Relaxed surfaces of KPtVO4 (C2/m)

Miller indices refer to the conventional cell with roughly a = 8.8 Å, b = 9.5 Å, c = 6.7 Å, beta = 127.0°. A slab's termination, or an adsorbate's site, needn't be the most stable one. Unless it was free, the lattice is the bulk crystal's, which may come from another functional.

A (001) slab (4 K, 16 O, 4 Pt and 4 V atoms), relaxed in r2SCAN+rVV10:
28
Lattice="6.4751 0 0 -0.4128 6.4619 0 0 0 26.248" pbc="T T F"
K 0.387 5.871 8.351
O 3.18 5.691 9.017
O 5.239 3.823 9.117
Pt 3.304 3.762 9.509
O 1.36 3.736 9.788
O 3.441 1.837 9.88
V 3.334 0.245 10.42
V -0.17 3.417 10.435
O 6.18 1.838 11.024
O 1.358 6.4 11.013
Pt 5.893 6.378 11.394
O 5.99 4.435 11.828
O 3.956 6.358 11.795
K 2.007 4.786 13.049
K 4.662 2.323 13.199
O 0.679 2.674 14.42
O 2.712 0.75 14.453
Pt 0.776 0.731 14.854
O 5.311 0.709 15.235
O 0.489 5.27 15.224
V 3.748 0.401 15.828
V 0.364 3.691 15.813
O 3.227 5.272 16.368
O 5.309 3.373 16.46
Pt 3.364 3.347 16.739
O 1.429 3.285 17.131
O 3.489 1.417 17.231
K 6.282 1.237 17.897

A (001) slab (4 K, 16 O, 4 Pt and 4 V atoms), relaxed in r2SCAN+rVV10 with the first 11 atoms held:
28
Lattice="6.4751 0 0 -0.4128 6.4619 0 0 0 24.9504" pbc="T T F"
O 2.706 0.848 10.529
O 0.673 2.754 10.529
K 5.153 1.24 11.826
K 0.909 5.222 11.826
O 5.389 3.708 13.124
O 3.357 5.614 13.124
Pt 3.451 3.679 13.576
O 3.564 1.75 13.938
O 1.519 3.669 13.938
V 3.384 0.166 14.498
V -0.05 3.388 14.498
O 1.979 0.102 7.873
O -0.025 1.981 7.873
Pt 0.079 0.084 8.28
O 4.648 0.066 8.62
O -0.23 4.643 8.62
V 6.078 3.058 9.153
V 2.665 6.26 9.153
O 4.536 2.803 9.84
O 2.508 4.706 9.84
Pt 2.614 2.786 10.161
O 6.254 1.791 15.077
O 1.389 6.355 15.077
Pt 5.928 6.319 15.46
O 6.055 4.366 15.942
O 3.971 6.321 15.942
K 4.643 2.293 16.971
K 1.992 4.779 16.971
